Relaxed structures from a DFT study of one added water molecule (whole or as two hydroxyls) in amorphous InGaZnO4 of low density (4.75 g/cm³)

They can include metastable forms and reference structures, such as a clean host or a free molecule. Learned potentials proposed many of the starting structures, and made any amorphous part.

A periodic cell (Ga24H2In24O97Zn24), relaxed in r2SCAN:
171
Lattice="13.7357 0 0 0 13.7357 0 0 0 13.7357" pbc="T T T"
O 4.624 4.961 0.003
Ga 9.699 1.824 0.086
O 13.052 3.247 0.058
O 12.225 10.066 0.094
Ga 13.102 11.683 0.106
O 7.879 1.226 0.24
Ga 9.285 5.035 0.218
O 9.178 9.557 0.213
O 9.163 12.45 0.236
O 6.595 7.416 0.293
Zn 2.696 9.399 0.419
Ga 6.249 5.636 0.489
O 10.169 3.491 0.799
Zn 5.15 8.434 0.784
O 6.398 11.88 0.768
O 11.96 12.934 0.787
O 1.002 11.608 0.926
In 1.341 3.273 1.011
O 1.867 5.403 1.044
Zn 8.277 8.053 1.045
In 4.245 1.887 1.073
O 1.013 8.874 1.336
O 3.992 13.517 1.421
O 0.606 0.977 1.515
Ga 11.979 3.819 1.487
O 9.101 6.351 1.481
In 8.322 10.98 1.516
Zn 2.007 13.271 1.461
O 11.722 5.638 1.729
In 0.116 6.291 1.672
O 4.167 9.619 1.828
O 9.886 1.027 1.962
Zn 7.869 0.854 2.201
Ga 10.741 13.173 2.16
O 6.327 5.367 2.329
O 2.797 2.728 2.368
O 0.063 4.157 2.436
O 7.726 9.272 2.548
Zn 5.454 12.326 2.526
O 8.141 2.713 2.832
Ga 10.315 6.066 2.848
In 0.894 10.514 2.766
O 9.787 11.752 2.847
O 5.332 2.621 2.872
O 11.658 2.817 3.031
Ga 6.743 3.77 3.127
O 6.654 13.642 3.223
Zn 3.736 3.961 3.333
Zn 0.071 0.201 3.351
Ga 9.869 2.686 3.43
O 1.488 12.566 3.408
O 13.687 7.056 3.525
O 12.739 10.169 3.543
O 11.981 13.171 3.596
Ga 4.05 9.627 3.65
O 10.526 7.582 3.849
Zn 12.322 8.362 3.834
O 9.754 4.664 3.962
In 5.916 6.576 4.006
Zn 8.724 8.658 4.027
O 4.589 11.383 3.966
Zn 5.528 1.049 4.211
In 13.328 3.287 4.212
O 2.252 9.866 4.223
O 4.171 5.403 4.331
In 11.136 11.174 4.335
O 4.633 8.126 4.546
O 7.831 6.986 4.619
O 13.675 1.407 4.925
O 9.918 1.588 4.934
O 6.827 4.507 4.881
In 2.968 12.337 4.907
O 3.792 0.515 4.974
Zn 11.347 0.282 5.203
Ga 8.583 5.342 5.259
Ga 0.052 6.574 5.289
O 9.84 9.739 5.315
Zn 3.442 6.738 5.475
O 13.585 4.759 5.6
O 1.647 7.356 5.851
O 12.599 7.873 5.882
O 5.783 1.866 6.04
Zn 1.748 9.58 6.085
In 10.581 7.89 6.207
O 11.148 12.145 6.179
Ga 6.654 3.412 6.414
Ga 3.97 1.423 6.57
O 9.535 6.187 6.615
O 2.387 11.349 6.636
O 8.494 3.752 6.664
Zn 13.693 0.985 6.803
In 9.831 2.182 6.893
O 11.561 0.907 7.098
Zn 10.116 10.725 7.125
O 3.391 2.955 7.398
Zn 13.209 4.138 7.437
O 3.635 6.31 7.418
H 13.728 8.759 7.536
O 13.622 12.932 7.577
O 2.866 0.42 7.686
O 11.241 3.657 7.677
O 0.895 9.008 7.817
In 1.721 6.867 7.93
O 10.208 8.988 7.933
O 6.11 4.168 7.965
Ga 11.787 12.956 7.991
O 13.613 5.879 8.143
O 0.097 2.408 8.172
In 9.728 5.01 8.289
In 1.782 12.462 8.35
In 4.107 4.62 8.494
O 10.348 11.934 8.648
O 9.555 1.701 8.934
In 2.127 2.103 8.929
In 11.755 2.075 9.159
O 2.203 4.331 9.432
O 10.815 6.35 9.481
Ga 12.655 6.337 9.643
O 11.928 0.08 9.728
Ga 6.766 3.769 9.677
H 8.241 9.947 9.672
O 8.447 4.483 9.823
O 12.732 8.204 9.796
In 10.604 8.483 9.858
O 1.607 11.066 9.921
O 1.573 0.257 10.046
O 1.831 7.278 9.972
In 0.817 9.134 10.106
O 6.808 1.947 10.202
O 8.949 10.092 10.307
Ga 9.698 11.845 10.339
Ga 8.589 1.352 10.435
O 5.2 4.434 10.397
O 11.566 3.422 10.647
Zn 13.512 0.055 10.692
O 3.52 1.977 10.736
Ga 1.564 5.566 10.661
O 8.713 13.295 11.045
O 13.487 5.412 11.052
Zn 5.272 1.132 11.171
Zn 9.84 4.074 11.193
Ga 2.17 1.191 11.842
O 0.326 1.75 11.833
Zn 13.02 3.596 11.836
O 10.785 11.372 11.767
O 8.92 2.453 11.949
O 10.829 8.345 11.888
In 4.058 3.713 12.012
In 1.75 11.604 11.954
O 5.731 13.187 11.962
O 2.569 5.184 12.092
O 0.777 9.651 12.152
O 13.598 12.703 12.368
O 10.232 5.455 12.473
Zn 11.577 6.713 12.659
O 2.665 13.37 12.683
Zn 10.663 12.959 12.827
O 11.093 1.078 12.881
Zn 7.184 2.769 12.926
Ga 10.579 9.859 12.864
O 3.39 10.71 12.912
O 5.348 2.245 12.98
In 7.512 13.11 12.968
O 2.664 2.437 13.31
In 4.486 12.339 13.409
O 7.555 4.56 13.515
In 13.061 0.99 13.59
Ga 3.103 6.067 13.629
O 13.157 7.13 13.577
O 3.574 7.77 13.571
Ga 13.657 8.867 13.568

A periodic cell (Ga24H2In24O97Zn24), relaxed in HSE06:
171
Lattice="13.7357 0 0 0 13.7357 0 0 0 13.7357" pbc="T T T"
O 4.617 4.972 -0.001
Ga 9.704 1.809 0.103
O 13.05 3.236 0.072
O 12.231 10.079 0.058
Ga 13.122 11.685 0.111
O 7.889 1.211 0.241
Ga 9.277 5.021 0.228
O 9.193 9.555 0.196
O 9.148 12.434 0.211
O 6.595 7.402 0.287
Zn 2.694 9.403 0.427
Ga 6.242 5.629 0.496
Zn 5.131 8.424 0.726
O 10.171 3.482 0.795
O 6.4 11.879 0.76
O 11.966 12.924 0.785
In 1.342 3.275 1.003
O 1.821 5.406 0.988
Zn 8.275 8.054 1.026
O 0.995 11.618 0.969
In 4.236 1.889 1.061
O 1.003 8.907 1.332
O 3.982 13.528 1.394
O 0.596 0.969 1.528
Ga 11.971 3.804 1.495
O 9.11 6.35 1.476
In 8.344 10.972 1.495
Zn 2.003 13.269 1.519
In 0.09 6.272 1.666
O 11.717 5.617 1.75
O 4.167 9.576 1.831
O 9.894 1.012 1.964
Zn 7.883 0.856 2.214
Ga 10.764 13.173 2.167
O 2.812 2.749 2.339
O 6.312 5.363 2.339
O 0.065 4.143 2.43
O 7.756 9.283 2.531
Zn 5.473 12.321 2.519
O 8.152 2.725 2.822
In 0.885 10.512 2.786
O 9.806 11.745 2.829
O 5.339 2.614 2.878
Ga 10.306 6.067 2.851
O 11.643 2.84 3.06
Ga 6.746 3.767 3.13
O 6.659 13.639 3.228
Zn 3.762 3.943 3.347
Zn 0.071 0.201 3.393
O 1.492 12.561 3.444
Ga 9.859 2.716 3.467
O 13.686 7.049 3.509
Ga 4.043 9.613 3.645
O 12.734 10.165 3.559
O 11.97 13.181 3.619
O 10.514 7.58 3.848
Zn 12.318 8.35 3.831
O 4.577 11.373 3.949
O 9.736 4.68 3.976
In 5.904 6.563 4.017
Zn 8.703 8.652 4.035
Zn 5.546 1.042 4.234
In 13.337 3.291 4.204
O 2.248 9.856 4.224
O 4.178 5.394 4.348
In 11.123 11.157 4.33
O 4.638 8.12 4.545
O 7.803 6.984 4.639
O 0.017 1.448 4.92
O 6.834 4.491 4.885
In 2.992 12.34 4.911
O 3.816 0.502 5.009
O 9.87 1.606 4.959
Zn 11.229 0.235 5.215
Ga 8.572 5.354 5.277
Ga 0.054 6.569 5.274
O 9.834 9.729 5.317
Zn 3.45 6.733 5.492
O 13.56 4.761 5.586
O 1.644 7.324 5.855
O 12.588 7.852 5.867
O 5.811 1.853 6.069
Zn 1.758 9.615 6.095
In 10.583 7.895 6.205
O 11.111 12.138 6.16
Ga 6.664 3.411 6.424
Ga 4.006 1.403 6.605
O 9.53 6.205 6.625
O 2.397 11.381 6.638
O 8.497 3.767 6.676
Zn 13.657 0.998 6.786
In 9.829 2.202 6.914
O 11.548 0.906 7.082
Zn 10.093 10.733 7.129
O 3.404 2.943 7.403
Zn 13.213 4.146 7.429
O 3.637 6.309 7.438
H 0.007 8.762 7.526
O 13.62 12.937 7.564
O 2.942 0.404 7.745
O 11.233 3.665 7.693
O 0.907 9.007 7.804
In 1.728 6.87 7.923
O 10.233 8.992 7.927
O 6.107 4.169 7.964
Ga 11.792 12.972 8
O 13.633 5.879 8.149
O 0.095 2.412 8.163
In 9.737 5.032 8.294
In 1.781 12.485 8.349
In 4.11 4.614 8.491
O 10.358 11.946 8.647
O 9.559 1.697 8.933
In 2.132 2.102 8.916
In 11.757 2.09 9.16
O 2.214 4.324 9.417
O 10.841 6.359 9.47
Ga 12.68 6.347 9.644
O 11.95 0.109 9.713
Ga 6.771 3.781 9.671
H 8.188 9.946 9.701
O 8.457 4.487 9.81
O 12.748 8.213 9.797
In 10.62 8.48 9.836
O 1.607 11.07 9.909
O 1.553 0.287 10.021
O 1.827 7.279 9.958
In 0.831 9.134 10.105
O 6.81 1.958 10.191
O 8.934 10.099 10.284
Ga 9.672 11.848 10.325
Ga 8.582 1.352 10.428
O 5.204 4.432 10.392
Ga 1.578 5.559 10.639
Zn 13.512 0.055 10.715
O 3.515 1.987 10.738
O 11.568 3.412 10.657
O 13.509 5.403 11.037
O 8.691 13.294 11.025
Zn 5.269 1.132 11.152
Zn 9.839 4.065 11.201
O 10.769 11.383 11.744
Ga 2.171 1.193 11.834
Zn 13.022 3.593 11.843
O 0.327 1.735 11.861
O 8.915 2.44 11.945
O 10.815 8.363 11.857
In 1.769 11.593 11.936
In 4.067 3.712 12.008
O 5.739 13.195 11.964
O 2.596 5.185 12.06
O 0.791 9.642 12.146
O 13.625 12.684 12.371
O 10.216 5.452 12.486
O 2.696 13.357 12.608
Zn 11.528 6.747 12.674
Ga 10.58 9.874 12.838
Zn 10.664 12.951 12.835
O 11.101 1.068 12.907
Zn 7.188 2.756 12.941
O 3.392 10.725 12.925
O 5.343 2.253 12.987
In 7.508 13.108 12.965
O 2.659 2.436 13.307
In 4.484 12.356 13.392
O 7.547 4.546 13.542
O 3.547 7.768 13.544
In 13.066 0.988 13.607
Ga 3.09 6.064 13.605
O 13.11 7.152 13.606
Ga 13.658 8.872 13.565

A periodic cell (Ga24H2In24O97Zn24), relaxed in r2SCAN:
171
Lattice="13.7357 0 0 0 13.7357 0 0 0 13.7357" pbc="T T T"
O 4.644 4.949 0.042
Ga 9.722 1.849 0.068
O 13.075 3.215 0.057
O 7.908 1.238 0.224
Ga 9.301 5.049 0.186
O 9.2 9.592 0.17
Ga 13.112 11.657 0.191
O 6.603 7.44 0.277
O 9.136 12.458 0.292
Ga 6.26 5.663 0.506
Zn 2.701 9.37 0.457
O 10.189 3.513 0.783
Zn 5.165 8.447 0.816
O 6.415 11.89 0.773
O 11.962 12.895 0.878
In 1.357 3.305 1.014
Zn 8.298 8.074 0.993
O 1.026 11.543 0.963
In 4.242 1.87 1.099
O 1.875 5.43 1.101
O 0.995 8.823 1.339
O 9.123 6.376 1.438
O 3.996 13.501 1.426
O 0.627 0.931 1.536
Ga 11.999 3.827 1.474
In 8.34 10.981 1.542
Zn 2.027 13.216 1.501
O 11.729 5.641 1.724
In 0.11 6.335 1.663
O 4.153 9.591 1.873
O 9.891 1.034 1.974
Zn 7.876 0.862 2.184
O 6.359 5.4 2.345
Ga 10.735 13.187 2.254
O 2.783 2.718 2.385
O 0.059 4.152 2.434
O 7.727 9.263 2.513
Zn 5.479 12.329 2.53
O 8.134 2.718 2.837
Ga 10.305 6.065 2.824
In 0.881 10.445 2.84
O 5.33 2.643 2.859
O 9.782 11.756 2.904
O 11.655 2.808 3.004
Ga 6.741 3.788 3.127
O 12.59 10.139 3.215
O 6.653 13.672 3.218
Zn 0.087 0.184 3.342
Zn 3.725 3.976 3.311
Ga 9.866 2.702 3.422
O 1.478 12.541 3.426
O 13.626 7.057 3.524
O 12.008 13.156 3.649
Ga 4.056 9.632 3.698
O 10.472 7.58 3.832
Zn 12.26 8.363 3.754
O 9.738 4.672 3.945
In 5.899 6.581 4.036
Zn 8.694 8.655 4.009
O 4.632 11.389 3.972
Zn 5.544 1.079 4.217
In 13.294 3.283 4.206
O 4.163 5.4 4.32
O 2.285 9.935 4.313
In 11.198 11.157 4.354
O 7.816 6.995 4.641
O 4.621 8.121 4.575
O 3.776 0.536 4.921
O 9.99 1.625 4.933
O 6.815 4.516 4.889
In 2.991 12.328 4.89
O 13.562 1.373 4.963
Zn 11.551 0.477 5.189
Ga 8.562 5.338 5.248
Ga 0.003 6.584 5.3
O 9.805 9.731 5.325
Zn 3.387 6.722 5.459
O 13.46 4.761 5.578
O 1.599 7.281 5.822
O 12.516 7.903 5.834
O 13.488 10.402 5.944
O 5.687 1.925 6.02
In 10.507 7.886 6.179
H 13.081 9.553 6.249
O 11.031 12.121 6.171
Zn 1.776 9.726 6.255
Ga 6.613 3.43 6.433
Ga 3.806 1.495 6.471
O 9.51 6.171 6.617
H 13.424 11.121 6.613
O 8.467 3.719 6.666
O 2.563 11.503 6.718
Zn 0.31 0.884 6.813
In 9.791 2.143 6.898
Zn 9.988 10.711 7.118
O 11.531 0.867 7.163
O 2.3 0.607 7.336
Zn 13.181 4.115 7.41
O 3.637 6.263 7.391
O 3.451 2.915 7.528
O 13.564 12.763 7.529
O 11.221 3.618 7.652
Ga 11.736 12.856 7.812
In 1.773 6.992 7.932
O 6.116 4.21 7.99
O 1.455 9.035 8.003
O 10.147 8.982 7.964
O 13.732 5.807 8.129
O 0.039 2.371 8.179
In 9.746 4.982 8.266
In 1.77 12.465 8.383
In 4.109 4.657 8.54
O 10.366 11.867 8.673
O 9.569 1.651 8.948
In 2.062 2.16 8.978
In 11.775 2.012 9.095
O 10.949 6.261 9.431
O 2.268 4.23 9.555
Ga 12.8 6.237 9.631
Ga 6.768 3.838 9.701
In 10.855 8.375 9.731
O 8.488 4.472 9.819
O 11.841 13.672 9.839
O 12.905 8.094 9.89
O 1.55 0.28 9.969
O 1.923 7.168 10.043
In 1.02 9.113 10.045
O 1.543 11.176 10.006
O 6.811 2.028 10.261
Ga 10.299 12.608 10.327
O 5.21 4.487 10.44
Ga 8.595 1.511 10.482
O 11.579 3.28 10.657
Ga 1.61 5.509 10.717
Zn 13.535 13.726 10.737
O 3.544 1.93 10.765
O 13.53 5.292 11.061
O 8.838 13.49 11.085
Zn 5.3 1.135 11.205
Zn 9.924 4.113 11.171
O 10.709 11.451 11.721
O 0.35 1.688 11.838
Zn 13.048 3.521 11.822
O 10.7 8.402 11.753
Ga 2.202 1.183 11.882
O 8.956 2.564 12.004
In 4.075 3.7 12.032
In 1.755 11.56 12.039
O 5.775 13.175 11.95
O 0.886 9.58 12.133
O 2.547 5.108 12.193
O 10.241 5.504 12.443
O 13.588 12.695 12.442
Zn 11.542 6.803 12.601
O 2.693 13.343 12.668
Ga 10.571 9.906 12.779
O 11.115 1.032 12.921
In 7.552 13.125 12.948
O 5.358 2.236 13.011
Zn 7.183 2.801 12.967
O 3.424 10.696 12.971
Zn 10.684 12.904 13.013
O 2.67 2.413 13.339
In 4.527 12.331 13.412
O 7.56 4.591 13.521
O 13.116 7.141 13.541
Ga 13.693 8.853 13.52
In 13.084 0.965 13.623
O 3.598 7.756 13.597
Ga 3.124 6.057 13.671
O 12.242 10.056 13.69

A periodic cell (Ga24H2In24O97Zn24), relaxed in HSE06:
171
Lattice="13.7357 0 0 0 13.7357 0 0 0 13.7357" pbc="T T T"
O 4.635 4.968 0.036
Ga 9.727 1.842 0.076
O 13.081 3.207 0.067
O 9.209 9.592 0.139
O 7.916 1.226 0.22
Ga 9.295 5.042 0.187
Ga 13.131 11.659 0.191
O 6.599 7.43 0.266
O 9.126 12.445 0.264
Ga 6.255 5.66 0.511
Zn 2.692 9.378 0.471
O 10.193 3.512 0.771
Zn 5.14 8.44 0.752
O 6.414 11.89 0.76
O 11.966 12.885 0.871
In 1.359 3.321 1.006
Zn 8.295 8.076 0.968
O 1.016 11.545 1.01
In 4.23 1.87 1.092
O 1.832 5.443 1.052
O 0.978 8.846 1.341
O 9.134 6.379 1.427
O 3.989 13.51 1.401
O 0.615 0.912 1.546
Ga 11.995 3.82 1.473
In 8.356 10.972 1.511
Zn 2.026 13.207 1.545
O 11.728 5.628 1.741
In 0.087 6.333 1.661
O 4.148 9.547 1.877
O 9.897 1.027 1.967
Zn 7.89 0.866 2.192
Ga 10.746 13.188 2.245
O 2.791 2.739 2.359
O 0.062 4.138 2.434
O 6.343 5.398 2.352
O 7.756 9.273 2.49
Zn 5.496 12.327 2.523
O 8.141 2.731 2.829
Ga 10.299 6.072 2.823
O 5.335 2.638 2.858
In 0.87 10.444 2.865
O 9.783 11.758 2.878
O 11.636 2.832 3.016
Ga 6.74 3.787 3.127
O 6.659 13.674 3.219
Zn 3.749 3.962 3.319
O 12.592 10.146 3.275
Zn 0.082 0.171 3.361
Ga 9.855 2.737 3.449
O 13.614 7.048 3.519
O 1.486 12.54 3.462
Ga 4.048 9.617 3.693
O 11.991 13.16 3.654
O 10.458 7.58 3.834
Zn 12.253 8.357 3.772
O 9.72 4.691 3.951
In 5.887 6.57 4.044
Zn 8.671 8.652 4.013
O 4.624 11.377 3.955
Zn 5.559 1.073 4.235
In 13.285 3.285 4.197
O 4.173 5.387 4.338
O 2.284 9.932 4.319
In 11.16 11.164 4.346
O 4.622 8.111 4.573
O 7.789 6.994 4.655
O 3.795 0.524 4.945
O 9.977 1.654 4.95
O 6.822 4.501 4.891
In 3.015 12.324 4.894
O 13.549 1.388 4.961
Zn 11.538 0.503 5.18
Ga 8.552 5.349 5.26
Ga 13.727 6.569 5.295
O 9.789 9.729 5.325
Zn 3.397 6.709 5.48
O 13.424 4.75 5.568
O 1.592 7.209 5.834
O 12.5 7.882 5.836
O 5.702 1.918 6.04
O 13.523 10.369 5.999
In 10.499 7.895 6.178
O 11.038 12.095 6.17
H 13.089 9.528 6.271
Zn 1.803 9.768 6.289
Ga 6.62 3.428 6.439
Ga 3.821 1.485 6.489
O 9.503 6.185 6.623
H 13.409 11.096 6.642
O 8.468 3.727 6.671
O 2.59 11.539 6.732
Zn 0.304 0.892 6.816
In 9.787 2.157 6.913
Zn 9.964 10.715 7.123
O 11.515 0.867 7.159
O 2.298 0.62 7.337
Zn 13.17 4.12 7.409
O 3.651 6.257 7.417
O 3.468 2.903 7.543
O 13.561 12.768 7.533
O 11.206 3.622 7.669
Ga 11.732 12.858 7.797
In 1.786 6.978 7.932
O 6.117 4.204 7.992
O 1.524 9.016 8.016
O 10.15 8.981 7.964
O 0.012 5.799 8.136
O 0.028 2.373 8.181
In 9.753 5.003 8.267
In 1.765 12.485 8.385
In 4.118 4.646 8.545
O 10.364 11.885 8.665
O 9.564 1.648 8.944
In 2.057 2.164 8.969
In 11.767 2.01 9.093
O 10.971 6.269 9.419
O 2.273 4.221 9.539
Ga 12.822 6.249 9.63
Ga 6.777 3.846 9.697
In 10.874 8.371 9.711
O 8.497 4.479 9.806
O 11.842 13.684 9.839
O 1.539 0.296 9.95
O 12.917 8.108 9.864
O 1.907 7.156 10.041
In 1.041 9.107 10.04
O 1.558 11.173 9.989
O 6.815 2.036 10.256
Ga 10.3 12.62 10.315
O 5.216 4.48 10.439
Ga 8.592 1.509 10.478
O 11.578 3.263 10.657
Ga 1.615 5.492 10.703
Zn 13.535 13.726 10.749
O 3.539 1.941 10.771
O 13.54 5.284 11.05
O 8.838 13.492 11.075
Zn 5.298 1.137 11.193
Zn 9.926 4.107 11.176
O 10.704 8.426 11.722
O 10.717 11.47 11.708
Zn 13.043 3.514 11.823
Ga 2.206 1.187 11.883
O 0.355 1.674 11.855
O 8.954 2.556 12
In 4.087 3.7 12.033
In 1.776 11.554 12.012
O 5.785 13.181 11.951
O 0.888 9.584 12.124
O 2.565 5.098 12.169
O 10.228 5.507 12.447
O 13.623 12.686 12.448
Zn 11.504 6.834 12.611
O 2.725 13.333 12.603
Ga 10.579 9.923 12.754
O 11.13 1.033 12.943
In 7.551 13.125 12.941
O 5.352 2.244 13.019
Zn 7.188 2.792 12.979
O 3.42 10.713 12.986
Zn 10.687 12.907 13.016
O 2.664 2.412 13.343
In 4.528 12.344 13.396
O 7.554 4.582 13.543
Ga 13.693 8.862 13.516
In 13.095 0.963 13.633
Ga 3.109 6.06 13.645
O 13.08 7.164 13.563
O 3.564 7.76 13.563
O 12.248 10.071 13.67
